Relaxed surfaces of KLu2CuS4 (Cmcm)

Miller indices refer to the conventional cell with roughly a = 3.9 Å, b = 13.3 Å, c = 13.4 Å. A slab's termination, or an adsorbate's site, needn't be the most stable one. Unless it was free, the lattice is the bulk crystal's, which may come from another functional.

A (130) slab (8 Cu, 8 K, 16 Lu and 32 S atoms), relaxed in r2SCAN:
64
Lattice="8.8064 0 0 0 13.5108 0 0 0 27.2598" pbc="T T F"
K 5.112 10.133 8.229
Cu 1.655 10.133 8.289
S 2.564 8.093 8.443
S 8.212 10.133 8.416
S 2.564 12.174 8.443
Lu 0.069 7.665 9.202
Lu 0.069 12.602 9.202
S 6.244 6.806 9.385
S 6.244 13.46 9.385
Lu 3.676 0.739 9.667
S 4.174 3.378 9.672
Lu 3.676 6.016 9.667
S 1.076 1.45 9.852
K 7.301 3.378 9.872
S 1.076 5.305 9.852
Cu 2.077 3.378 10.664
Cu 7.875 10.133 10.728
K 2.642 10.133 11.251
S 5.651 10.133 11.339
S 0.088 8.283 11.682
S 0.088 11.983 11.682
Lu 6.303 7.621 11.917
Lu 6.303 12.645 11.917
S 3.677 0.007 12.19
S 3.677 6.749 12.19
Lu 1.051 0.894 12.426
Lu 1.051 5.861 12.426
S 7.321 1.49 12.745
S 7.321 5.266 12.745
K 4.786 3.378 12.889
S 1.744 3.378 12.98
Cu 8.317 3.378 13.626
Cu 5.281 10.133 13.634
S 3.048 10.133 14.28
K 0.006 10.133 14.37
S 6.278 8.245 14.515
S 6.278 12.021 14.515
Lu 3.741 7.65 14.834
Lu 3.741 12.617 14.834
S 1.115 6.762 15.07
S 1.115 13.504 15.07
Lu 7.295 0.866 15.343
Lu 7.295 5.89 15.343
S 4.705 1.528 15.578
S 4.705 5.228 15.578
S 7.948 3.378 15.921
K 2.15 3.378 16.008
Cu 5.724 3.378 16.532
Cu 2.715 10.133 16.596
S 3.717 8.206 17.408
K 6.298 10.133 17.388
S 3.717 12.06 17.408
Lu 1.116 7.494 17.592
S 0.619 10.133 17.587
Lu 1.116 12.772 17.592
S 7.354 0.051 17.875
S 7.354 6.705 17.875
Lu 4.724 0.909 18.057
Lu 4.724 5.846 18.057
S 2.228 1.337 18.817
S 5.387 3.378 18.844
S 2.228 5.418 18.817
Cu 3.137 3.378 18.971
K 8.486 3.378 19.031

A (130) slab (8 Cu, 8 K, 16 Lu and 32 S atoms), relaxed in r2SCAN with the first 26 atoms held:
64
Lattice="8.8064 0 0 0 13.5108 0 0 0 26.7406" pbc="T T F"
K 2.585 10.133 11.211
S 5.643 10.133 11.319
S 0.044 8.229 11.559
S 0.044 12.037 11.559
Lu 6.291 7.611 11.89
Lu 6.291 12.655 11.89
S 3.678 0 12.174
S 3.678 6.755 12.174
Lu 1.065 0.855 12.458
Lu 1.065 5.9 12.458
S 7.312 1.473 12.789
S 7.312 5.282 12.789
S 1.713 3.378 13.029
K 4.772 3.378 13.137
Cu 5.302 10.133 13.604
Cu 8.297 3.378 13.656
K 0.021 10.133 14.123
S 3.079 10.133 14.231
S 6.287 8.229 14.471
S 6.287 12.037 14.471
Lu 3.727 7.611 14.802
Lu 3.727 12.655 14.802
S 1.114 0 15.086
S 1.114 6.755 15.086
Lu 7.308 0.855 15.37
Lu 7.308 5.9 15.37
Cu 1.585 10.133 8.218
K 5.059 10.133 8.223
S 8.145 10.133 8.314
S 2.504 8.107 8.361
S 2.504 12.16 8.361
Cu 1.822 3.378 8.96
Lu 8.788 7.666 9.085
Lu 8.788 12.6 9.085
S 6.184 6.795 9.311
S 6.184 13.471 9.311
S 4.102 3.378 9.397
Lu 3.633 0.633 9.63
Lu 3.633 6.122 9.63
S 1.008 1.448 9.757
S 1.008 5.308 9.757
K 7.238 3.378 10.085
Cu 7.847 10.133 10.645
Cu 2.707 3.378 11.129
S 4.708 1.525 15.564
S 4.708 5.23 15.564
S 7.993 3.378 15.911
K 2.208 3.378 16.406
Cu 5.767 3.378 16.529
Cu 2.711 10.133 16.557
S 3.748 8.215 17.31
S 3.748 12.051 17.31
K 6.316 10.133 17.404
S 0.619 10.133 17.545
Lu 1.132 7.523 17.635
Lu 1.132 12.743 17.635
S 7.339 0.012 17.836
S 7.339 6.743 17.836
Lu 4.671 0.95 18.094
Lu 4.671 5.805 18.094
S 2.207 1.21 18.834
S 5.38 3.378 18.781
S 2.207 5.546 18.834
K 8.563 3.378 19.154

A (001) slab (2 Cu, 2 K, 4 Lu and 8 S atoms), relaxed in r2SCAN with the first 6 atoms held:
16
Lattice="3.8799 0 0 1.94 6.6092 0 0 0 27.1664" pbc="T T F"
S 0 0 11.158
Lu 3.88 4.836 12.013
S 1.94 3.133 12.631
K 3.88 1.457 14.535
Cu 1.94 4.446 14.535
S 3.88 5.699 14.535
S 1.94 0.951 7.715
K 1.94 5.188 7.906
Cu 3.88 1.905 8.042
S 3.88 3.509 9.666
Lu 1.94 1.764 10.284
S 1.94 3.132 16.378
Lu 3.88 4.826 17.149
S 1.94 6.578 17.931
Lu 1.94 1.86 18.55
S 3.88 3.324 19.394

A (131) slab (8 Cu, 8 K, 16 Lu and 32 S atoms), relaxed in r2SCAN with the first 24 atoms held:
64
Lattice="8.8064 0 0 2.5641 13.821 0 0 0 27.1715" pbc="T T F"
S 1.713 1.895 11.488
Lu 1.065 4.481 11.461
K 4.772 1.872 11.593
S 7.312 3.807 11.654
S 8.851 10.67 11.875
Cu 8.297 1.763 12.101
Lu 6.291 11.204 12.329
S 3.678 11.981 12.787
Lu 9.872 12.757 13.245
Cu 5.302 8.377 13.473
S 7.312 13.291 13.698
S 6.287 6.333 13.92
K 8.827 8.268 13.981
Lu 3.727 5.659 14.113
S 3.079 8.245 14.086
S 1.114 4.763 14.21
S 7.956 1.281 14.334
Lu 7.308 3.867 14.308
K 2.208 1.259 14.44
S 4.748 3.194 14.501
S 6.287 10.056 14.722
Cu 5.733 1.149 14.947
Lu 3.727 10.591 15.175
S 9.92 11.367 15.633
S 2.538 7.558 7.941
K 5.101 9.534 8.169
Cu 10.435 9.574 8.227
S 4.193 2.841 8.314
S 8.191 9.538 8.351
K 7.191 2.924 8.553
S 6.262 6.118 8.631
Lu 8.884 6.939 8.619
S 1.06 4.492 8.831
Lu 3.692 5.286 8.756
S 2.558 11.521 8.819
Cu 2.379 2.637 9.502
Lu 8.846 11.793 9.606
S 6.228 12.547 10.042
Lu 3.704 13.213 10.487
Cu 7.859 9.02 10.591
S 7.359 0.109 10.805
K 2.639 8.908 11.123
S 8.893 7.011 11.172
S 5.648 8.876 11.233
Lu 6.308 6.297 11.277
S 3.663 5.44 11.406
Lu 7.309 12.169 16.133
Cu 2.648 7.696 16.285
S 4.705 12.748 16.604
Lu 1.141 4.99 16.841
S 3.731 5.714 16.76
Lu 4.774 3.309 17.026
S 7.384 4.157 16.968
K 6.356 7.527 17.038
S 5.408 0.716 17.224
Cu 3.19 0.766 17.377
S 9.433 7.544 17.354
S 3.754 9.318 17.47
K 8.448 0.758 17.742
S 2.263 2.748 17.716
Lu 9.963 10.115 17.98
S 7.364 10.765 18.382
Lu 4.718 11.251 18.667
S 2.421 11.729 19.569

A (011) slab (6 Cu, 6 K, 12 Lu and 24 S atoms), relaxed in r2SCAN with the first 23 atoms held:
48
Lattice="3.8799 0 0 0 18.9016 0 0 0 30.3713" pbc="T T F"
Lu 0 15.718 12.358
Cu 1.94 9.939 12.504
S 1.94 7.66 12.898
K 0 0.982 13.009
S 1.94 17.35 13.143
S 0 10.815 13.4
Lu 1.94 5.044 13.554
Lu 0 8.409 14.547
S 1.94 2.637 14.701
S 0 15.004 14.959
K 1.94 12.471 15.092
S 0 5.793 15.203
Cu 0 3.514 15.597
Lu 1.94 16.637 15.744
S 1.94 9.037 16.413
S 0 18.488 16.413
Lu 1.94 1.438 17.082
Cu 0 14.561 17.229
S 0 12.282 17.622
K 1.94 5.604 17.734
S 0 3.07 17.867
S 1.94 15.437 18.125
Lu 0 9.666 18.279
Cu 0 5.154 8.012
S 0 2.85 8.134
S 1.94 6.094 8.505
Lu 0 0.569 9.286
Lu 1.94 3.848 9.755
S 0 16.964 9.862
K 0 7.946 10.157
S 1.94 10.59 10.214
S 1.94 1.234 10.728
Cu 1.94 17.745 10.841
Lu 0 11.996 11.171
S 0 4.375 11.698
S 1.94 13.914 11.698
S 0 7.206 19.418
Lu 1.94 13.057 19.416
S 1.94 0.726 19.859
S 1.94 10.311 19.949
K 0 16.79 20.065
Lu 0 2.429 20.304
Cu 1.94 8.069 20.444
S 0 13.567 21.067
S 1.94 4.098 21.274
Lu 0 6.125 21.697
K 0 10.592 22.316
S 1.94 7.513 22.693
